Relaxed structures: Pm-3m Ti3InN(110) on P4/nmm HfSiS(001)

3 cells of Ti3InN(110) on 6 of HfSiS(001), with [1-11] along [100]; the film is strained by +3.0% and −2.9% in the plane and +0.0% along its normal. The learned potential PET-MAD placed the film on the substrate, for up to three pairs of terminations. DFT then relaxed up to 6 Å on each side of the interface, with the rest of the substrate held and the rest of the film rigid, and the same atoms of each slab alone.

The interface (24 Hf, 12 In, 12 N, 24 S, 24 Si and 36 Ti atoms), relaxed in r2SCAN+rVV10:
132
Lattice="7.0297 0 0 0 10.5445 0 0 0 40.32" pbc="T T F"
S 1.757 0.002 6.975
S 5.272 0.002 6.975
S 1.757 3.517 6.975
S 5.272 3.517 6.975
S 1.757 7.032 6.975
S 5.272 7.032 6.975
Hf 0 1.759 7.95
Hf 3.515 1.759 7.95
Hf 0 5.274 7.95
Hf 3.515 5.274 7.95
Hf 0 8.789 7.95
Hf 3.515 8.789 7.95
Si 3.511 0.001 10.062
Si 7.026 0.001 10.062
Si 1.756 1.758 10.062
Si 5.271 1.758 10.062
Si 3.511 3.516 10.062
Si 7.026 3.516 10.062
Si 1.756 5.273 10.062
Si 5.271 5.273 10.062
Si 3.511 7.031 10.062
Si 7.026 7.031 10.062
Si 1.756 8.788 10.062
Si 5.271 8.788 10.062
Hf 1.757 0 12.186
Hf 5.272 0 12.186
Hf 1.757 3.515 12.186
Hf 5.272 3.515 12.186
Hf 1.757 7.03 12.186
Hf 5.272 7.03 12.186
S 0 1.757 13.075
S 3.515 1.757 13.075
S 0 5.272 13.075
S 3.515 5.272 13.075
S 0 8.787 13.075
S 3.515 8.787 13.075
S 1.757 0 15.008
S 5.272 0 15.008
S 1.757 3.515 15.008
S 5.272 3.515 15.008
S 1.757 7.03 15.008
S 5.272 7.03 15.008
Hf 0 1.757 15.897
Hf 3.515 1.757 15.897
Hf 0 5.272 15.897
Hf 3.515 5.272 15.897
Hf 0 8.787 15.897
Hf 3.515 8.787 15.897
Si 3.523 0.003 18.028
Si 1.767 1.761 18.047
Si 1.744 8.772 18.047
Si 7.024 10.532 18.036
Si 5.284 1.762 18.058
Si 0.01 3.522 18.056
Si 3.524 3.52 18.053
Si 1.761 5.28 18.065
Si 5.274 5.276 18.076
Si 3.51 7.02 18.058
Si 7.021 7.03 18.063
Si 5.269 8.781 18.056
Hf 1.767 10.528 20.099
Hf 5.279 10.522 20.143
Hf 1.779 3.523 20.187
Hf 5.302 3.503 20.197
Hf 1.718 7.029 20.198
Hf 5.259 7.055 20.221
S 0.076 1.69 21.11
S 3.562 1.773 21.128
S 3.447 8.824 21.096
S 3.506 5.243 21.225
S 0.029 5.34 21.236
S 6.921 8.781 21.304
Ti 1.911 1.227 22.838
Ti 3.843 3.47 22.992
Ti 1.8 5.186 23.039
Ti 6.694 7.065 23.12
Ti 4.612 8.909 23.149
Ti 6.366 2.044 23.305
In 2.012 8.004 24.352
N 0.674 1.054 24.485
In 4.206 0.922 24.577
N 3.079 4.507 24.555
In 6.507 4.523 24.557
Ti 4.269 6.244 24.601
N 5.543 7.95 24.591
Ti 6.707 9.768 24.567
Ti 1.784 2.849 24.758
Ti 1.895 0.053 25.909
Ti 4.258 3.573 26.032
Ti 6.568 1.746 26.125
Ti 1.932 5.377 26.052
Ti 6.664 7.125 26.07
Ti 4.288 8.855 26.06
Ti 4.214 0.944 27.549
N 5.393 2.713 27.532
Ti 6.62 4.456 27.519
N 0.749 6.236 27.535
In 4.269 6.223 27.516
Ti 1.933 7.989 27.503
In 6.605 9.736 27.519
N 3.038 9.757 27.483
In 1.9 2.716 27.555
Ti 1.885 0.098 29.001
Ti 6.59 1.843 28.996
Ti 4.228 3.613 29.001
Ti 1.903 5.357 28.996
Ti 6.571 7.128 29.001
Ti 4.246 8.872 28.996
N 0.717 0.969 30.478
In 4.236 0.976 30.468
Ti 1.889 2.726 30.49
N 3.061 4.484 30.478
In 6.579 4.491 30.468
Ti 4.232 6.241 30.49
In 1.892 8.006 30.468
N 5.404 7.999 30.478
Ti 6.575 9.756 30.49
Ti 1.856 0.138 32.011
Ti 6.611 1.801 32.016
Ti 4.199 3.653 32.011
Ti 1.924 5.316 32.016
Ti 6.543 7.168 32.011
Ti 4.267 8.831 32.016
N 5.412 2.738 33.242
N 0.726 6.253 33.242
N 3.069 9.768 33.242
In 1.893 2.723 33.358
In 4.236 6.238 33.358
In 6.579 9.753 33.358
Ti 4.231 0.97 33.473
Ti 6.574 4.485 33.473
Ti 1.887 8 33.473

The strained slab of Pm-3m Ti3InN(110) alone (12 In, 12 N and 36 Ti atoms), relaxed in r2SCAN+rVV10:
60
Lattice="7.0297 0 0 0 10.5445 0 0 0 24" pbc="T T F"
Ti 1.782 0.105 6.816
Ti 6.757 1.73 6.812
Ti 4.129 3.628 6.812
Ti 2.075 5.251 6.814
Ti 6.466 7.145 6.807
Ti 4.42 8.756 6.804
In 4.27 0.92 8.05
In 6.615 4.437 8.049
In 1.928 7.951 8.043
N 0.756 0.923 8.291
Ti 1.927 2.679 8.318
N 3.1 4.435 8.291
Ti 4.271 6.194 8.318
N 5.442 7.952 8.29
Ti 6.615 9.708 8.318
Ti 1.937 0.036 9.707
Ti 6.602 1.807 9.705
Ti 4.283 3.551 9.706
Ti 1.918 5.324 9.705
Ti 6.625 7.066 9.703
Ti 4.259 8.839 9.702
Ti 4.272 0.923 11.142
Ti 6.617 4.436 11.142
Ti 1.929 7.951 11.141
In 1.928 2.679 11.193
N 5.442 2.681 11.181
N 0.754 6.195 11.181
In 4.272 6.194 11.193
N 3.1 9.711 11.181
In 6.614 9.708 11.193
Ti 6.624 1.792 12.649
Ti 1.938 5.307 12.649
Ti 4.281 8.822 12.649
Ti 1.919 0.048 12.655
Ti 4.263 3.562 12.655
Ti 6.606 7.077 12.655
N 0.752 0.919 14.132
In 4.27 0.926 14.122
Ti 1.923 2.676 14.144
N 3.095 4.434 14.132
In 6.613 4.441 14.122
Ti 4.266 6.191 14.144
N 5.438 7.949 14.132
In 1.927 7.955 14.122
Ti 6.61 9.706 14.144
Ti 1.891 0.088 15.665
Ti 6.645 1.751 15.669
Ti 4.234 3.603 15.665
Ti 1.959 5.266 15.669
Ti 6.577 7.117 15.665
Ti 4.302 8.781 15.669
N 5.447 2.688 16.896
N 0.76 6.203 16.896
N 3.103 9.718 16.896
In 1.927 2.673 17.012
In 4.271 6.188 17.012
In 6.614 9.703 17.012
Ti 4.265 0.92 17.126
Ti 6.608 4.435 17.126
Ti 1.922 7.95 17.126

The interface (24 Hf, 12 In, 12 N, 24 S, 24 Si and 36 Ti atoms), relaxed in r2SCAN+rVV10:
132
Lattice="7.0297 0 0 0 10.5445 0 0 0 40.32" pbc="T T F"
S 1.757 0.002 6.679
S 5.272 0.002 6.679
S 1.757 3.517 6.679
S 5.272 3.517 6.679
S 1.757 7.032 6.679
S 5.272 7.032 6.679
Hf 0 1.759 7.654
Hf 3.515 1.759 7.654
Hf 0 5.274 7.654
Hf 3.515 5.274 7.654
Hf 0 8.789 7.654
Hf 3.515 8.789 7.654
Si 3.511 0.001 9.766
Si 7.026 0.001 9.766
Si 1.756 1.758 9.767
Si 5.271 1.758 9.767
Si 3.511 3.516 9.766
Si 7.026 3.516 9.766
Si 1.756 5.273 9.767
Si 5.271 5.273 9.767
Si 3.511 7.031 9.766
Si 7.026 7.031 9.766
Si 1.756 8.788 9.767
Si 5.271 8.788 9.767
Hf 1.757 0 11.891
Hf 5.272 0 11.891
Hf 1.757 3.515 11.891
Hf 5.272 3.515 11.891
Hf 1.757 7.03 11.891
Hf 5.272 7.03 11.891
S 0 1.757 12.78
S 3.515 1.757 12.78
S 0 5.272 12.78
S 3.515 5.272 12.78
S 0 8.787 12.78
S 3.515 8.787 12.78
S 1.757 0 14.712
S 5.272 0 14.712
S 1.757 3.515 14.712
S 5.272 3.515 14.712
S 1.757 7.03 14.712
S 5.272 7.03 14.712
Hf 0 1.757 15.601
Hf 3.515 1.757 15.601
Hf 0 5.272 15.601
Hf 3.515 5.272 15.601
Hf 0 8.787 15.601
Hf 3.515 8.787 15.601
Si 3.526 0.013 17.75
Si 3.512 7.024 17.739
Si 7.025 7.034 17.742
Si 1.757 8.791 17.741
Si 5.281 8.788 17.742
Si 0.005 10.542 17.748
Si 1.762 1.759 17.777
Si 5.27 1.762 17.772
Si 0.002 3.522 17.76
Si 3.501 3.51 17.774
Si 1.749 5.266 17.78
Si 5.263 5.271 17.764
Hf 5.274 7.044 19.843
Hf 1.758 3.508 19.897
Hf 5.256 3.52 19.883
Hf 1.725 7.058 19.863
Hf 1.76 10.507 19.868
Hf 5.327 10.539 19.859
S 3.557 8.753 20.66
S 0.026 1.77 20.822
S 6.913 5.304 20.861
S 3.436 5.289 20.978
S 0.06 8.783 20.958
S 3.505 1.69 21.141
Ti 3.457 10.092 22.53
Ti 5.524 2.255 22.611
Ti 1.381 5.838 22.677
Ti 5.667 5.192 23.121
Ti 0.958 8.689 23.296
N 0 6.787 23.731
In 0.942 3.392 23.804
N 4.591 3.501 23.783
In 3.449 7.186 23.794
Ti 3.252 1.844 23.919
In 5.736 10.409 23.938
N 2.192 10.453 23.887
Ti 3.425 4.515 25.058
Ti 5.78 7.744 25.078
Ti 0.975 0.77 25.199
Ti 1.093 6.083 25.343
Ti 5.736 2.597 25.389
Ti 3.408 9.599 25.408
Ti 1.161 3.382 26.732
N 2.339 5.128 26.725
In 5.805 5.146 26.713
In 1.096 8.644 26.708
N 4.695 8.603 26.721
In 3.444 1.629 26.764
N 6.996 1.625 26.764
Ti 3.494 6.907 26.807
Ti 5.777 10.404 26.835
Ti 1.156 0.693 28.222
Ti 5.837 2.455 28.231
Ti 3.499 4.208 28.222
Ti 1.151 5.969 28.231
Ti 5.842 7.723 28.222
Ti 3.494 9.484 28.231
Ti 3.485 1.598 29.685
N 4.684 3.338 29.689
In 1.122 3.352 29.677
Ti 5.828 5.113 29.685
In 3.465 6.867 29.677
N 7.028 6.853 29.689
Ti 1.141 8.628 29.685
N 2.341 10.367 29.689
In 5.808 10.382 29.677
Ti 1.108 0.743 31.083
Ti 3.451 4.258 31.083
Ti 5.794 7.773 31.083
Ti 5.769 2.521 31.274
Ti 1.082 6.036 31.274
Ti 3.425 9.55 31.274
In 3.431 1.632 32.636
N 6.934 1.618 32.641
Ti 1.044 3.389 32.583
N 2.247 5.133 32.641
In 5.774 5.147 32.636
Ti 3.387 6.904 32.583
N 4.59 8.648 32.641
In 1.088 8.662 32.636
Ti 5.73 10.419 32.583
Ti 1.081 0.689 33.75
Ti 3.424 4.204 33.75
Ti 5.767 7.718 33.75

The strained slab of Pm-3m Ti3InN(110) alone (12 In, 12 N and 36 Ti atoms), relaxed in r2SCAN+rVV10:
60
Lattice="7.0297 0 0 0 10.5445 0 0 0 25.6" pbc="T T F"
Ti 5.67 2.613 7.22
Ti 0.984 6.128 7.22
Ti 3.327 9.642 7.22
N 2.174 0.027 8.346
In 5.68 0.04 8.327
N 4.517 3.542 8.346
In 0.994 3.555 8.327
In 3.337 7.069 8.327
N 6.86 7.056 8.346
Ti 3.297 1.802 8.452
Ti 5.64 5.316 8.452
Ti 0.954 8.831 8.452
Ti 0.993 0.927 9.714
Ti 3.337 4.442 9.714
Ti 5.68 7.957 9.714
Ti 5.699 2.672 9.946
Ti 1.012 6.186 9.946
Ti 3.355 9.701 9.946
In 3.399 1.728 11.326
N 6.956 1.71 11.316
Ti 1.08 3.48 11.329
N 2.27 5.225 11.316
In 5.742 5.243 11.326
Ti 3.423 6.995 11.33
N 4.613 8.74 11.316
In 1.056 8.758 11.326
Ti 5.766 10.509 11.329
Ti 1.104 0.804 12.799
Ti 5.785 2.566 12.807
Ti 3.447 4.319 12.799
Ti 1.099 6.08 12.807
Ti 5.79 7.834 12.799
Ti 3.442 9.595 12.807
Ti 3.432 1.709 14.262
N 4.632 3.449 14.265
In 1.069 3.463 14.253
Ti 5.775 5.224 14.262
In 3.413 6.978 14.253
N 6.975 6.964 14.265
Ti 1.089 8.739 14.262
N 2.289 10.478 14.265
In 5.756 10.493 14.253
Ti 1.055 0.854 15.66
Ti 3.399 4.369 15.66
Ti 5.742 7.883 15.66
Ti 5.716 2.632 15.85
Ti 1.03 6.147 15.85
Ti 3.373 9.661 15.85
In 3.379 1.743 17.213
N 6.881 1.729 17.217
Ti 0.992 3.5 17.16
N 2.195 5.244 17.217
In 5.722 5.258 17.213
Ti 3.335 7.015 17.16
In 1.036 8.773 17.213
N 4.538 8.759 17.217
Ti 5.678 10.53 17.16
Ti 1.028 0.8 18.326
Ti 3.371 4.315 18.326
Ti 5.715 7.829 18.326

The interface (24 Hf, 12 In, 12 N, 24 S, 24 Si and 36 Ti atoms), relaxed in r2SCAN+rVV10:
132
Lattice="7.0297 0 0 0 10.5445 0 0 0 40.32" pbc="T T F"
S 1.757 0.002 6.732
S 5.272 0.002 6.732
S 1.757 3.517 6.732
S 5.272 3.517 6.732
S 1.757 7.032 6.732
S 5.272 7.032 6.732
Hf 0 1.759 7.708
Hf 3.515 1.759 7.708
Hf 0 5.274 7.708
Hf 3.515 5.274 7.708
Hf 0 8.789 7.708
Hf 3.515 8.789 7.708
Si 3.511 0.001 9.819
Si 7.026 0.001 9.819
Si 1.756 1.758 9.82
Si 5.271 1.758 9.82
Si 3.511 3.516 9.819
Si 7.026 3.516 9.819
Si 1.756 5.273 9.82
Si 5.271 5.273 9.82
Si 3.511 7.031 9.819
Si 7.026 7.031 9.819
Si 1.756 8.788 9.82
Si 5.271 8.788 9.82
Hf 1.757 0 11.944
Hf 5.272 0 11.944
Hf 1.757 3.515 11.944
Hf 5.272 3.515 11.944
Hf 1.757 7.03 11.944
Hf 5.272 7.03 11.944
S 0 1.757 12.833
S 3.515 1.757 12.833
S 0 5.272 12.833
S 3.515 5.272 12.833
S 0 8.787 12.833
S 3.515 8.787 12.833
S 1.757 0 14.766
S 5.272 0 14.766
S 1.757 3.515 14.766
S 5.272 3.515 14.766
S 1.757 7.03 14.766
S 5.272 7.03 14.766
Hf 0 1.757 15.655
Hf 3.515 1.757 15.655
Hf 0 5.272 15.655
Hf 3.515 5.272 15.655
Hf 0 8.787 15.655
Hf 3.515 8.787 15.655
Si 1.758 1.76 17.808
Si 5.277 1.751 17.818
Si 0.001 3.517 17.805
Si 3.514 3.512 17.805
Si 1.756 5.269 17.807
Si 5.268 5.279 17.817
Si 3.518 7.033 17.8
Si 7.021 7.032 17.816
Si 1.757 8.787 17.8
Si 5.272 8.787 17.846
Si 3.523 10.541 17.816
Si 7.026 10.541 17.802
Hf 1.746 0.005 19.901
Hf 1.757 3.514 19.939
Hf 5.274 3.515 19.934
Hf 1.77 7.024 19.898
Hf 5.3 0.026 19.958
Hf 5.242 7.003 19.955
S 0.028 1.775 20.877
S 3.547 1.751 20.893
S 3.487 5.254 20.877
S 6.999 5.281 20.894
S 0.111 8.787 20.964
S 3.404 8.783 20.966
Ti 1.738 8.74 22.986
Ti 6.477 5.275 23.243
Ti 4.032 1.678 23.252
In 1.753 3.498 23.409
In 4.164 7 23.39
In 6.359 10.528 23.385
N 5.288 3.53 23.571
N 0.635 7.083 23.587
N 2.903 10.518 23.594
Ti 1.643 0.807 24.826
Ti 6.437 2.576 24.836
Ti 4.083 4.405 24.845
Ti 1.838 6.163 24.82
Ti 6.435 7.935 24.85
Ti 4.077 9.576 24.84
In 4.065 1.723 26.332
In 6.449 5.268 26.334
N 0.557 1.726 26.355
Ti 1.739 3.488 26.355
N 2.919 5.25 26.356
Ti 4.094 7.006 26.414
In 1.739 8.765 26.356
N 5.251 8.761 26.356
Ti 6.407 10.516 26.41
Ti 1.735 0.853 27.846
Ti 6.42 2.629 27.831
Ti 4.088 4.356 27.834
Ti 1.741 6.129 27.844
Ti 4.075 9.64 27.847
Ti 6.428 7.891 27.853
Ti 4.086 1.73 29.316
In 1.743 3.493 29.322
N 5.253 3.491 29.323
Ti 6.429 5.245 29.316
N 0.566 7.006 29.323
In 4.086 7.007 29.322
Ti 1.743 8.76 29.316
N 2.909 10.521 29.323
In 6.429 10.522 29.322
Ti 1.757 0.849 30.784
Ti 6.415 2.619 30.778
Ti 4.1 4.364 30.784
Ti 1.729 6.133 30.778
Ti 6.443 7.878 30.784
Ti 4.072 9.648 30.778
N 0.565 1.731 32.157
N 2.908 5.245 32.157
N 5.251 8.76 32.157
Ti 1.74 3.486 32.292
Ti 4.083 7.001 32.292
Ti 6.426 10.516 32.292
In 4.085 1.732 32.361
In 6.429 5.247 32.361
In 1.742 8.761 32.361
Ti 1.619 0.916 33.654
Ti 6.548 2.542 33.651
Ti 3.962 4.431 33.654
Ti 1.862 6.057 33.651
Ti 6.305 7.946 33.654
Ti 4.205 9.572 33.651

The strained slab of Pm-3m Ti3InN(110) alone (12 In, 12 N and 36 Ti atoms), relaxed in r2SCAN+rVV10:
60
Lattice="7.0297 0 0 0 10.5445 0 0 0 24" pbc="T T F"
Ti 4.185 1.774 6.817
Ti 6.528 5.288 6.817
Ti 1.842 8.803 6.817
In 6.527 0.015 6.879
In 1.841 3.529 6.879
In 4.184 7.044 6.879
N 3.011 0.012 7.026
N 5.354 3.527 7.026
N 0.667 7.042 7.026
Ti 1.814 0.932 8.31
Ti 6.555 2.613 8.311
Ti 4.157 4.447 8.31
Ti 1.869 6.128 8.311
Ti 6.5 7.962 8.31
Ti 4.212 9.643 8.311
N 0.67 1.772 9.831
In 4.184 1.771 9.811
N 3.013 5.287 9.831
In 6.527 5.286 9.811
In 1.841 8.801 9.811
N 5.356 8.802 9.831
Ti 6.528 0.014 9.888
Ti 1.841 3.529 9.888
Ti 4.184 7.044 9.888
Ti 1.841 0.889 11.319
Ti 6.528 2.653 11.319
Ti 4.184 4.404 11.319
Ti 1.842 6.168 11.319
Ti 6.527 7.919 11.319
Ti 4.185 9.683 11.319
N 3.01 0.012 12.796
In 6.529 0.014 12.795
Ti 4.186 1.766 12.789
In 1.843 3.528 12.795
N 5.353 3.527 12.796
Ti 6.529 5.281 12.789
N 0.666 7.042 12.796
In 4.186 7.043 12.795
Ti 1.843 8.796 12.789
Ti 1.857 0.885 14.257
Ti 6.515 2.655 14.25
Ti 4.2 4.399 14.257
Ti 1.829 6.169 14.25
Ti 6.544 7.914 14.257
Ti 4.172 9.684 14.25
N 0.665 1.767 15.629
N 3.008 5.281 15.629
N 5.352 8.796 15.629
Ti 6.526 0.007 15.764
In 4.186 1.768 15.834
Ti 1.84 3.522 15.764
In 6.529 5.282 15.834
Ti 4.183 7.037 15.764
In 1.842 8.797 15.834
Ti 1.719 0.952 17.126
Ti 6.648 2.578 17.123
Ti 4.062 4.467 17.126
Ti 1.962 6.093 17.123
Ti 6.405 7.982 17.126
Ti 4.305 9.608 17.123
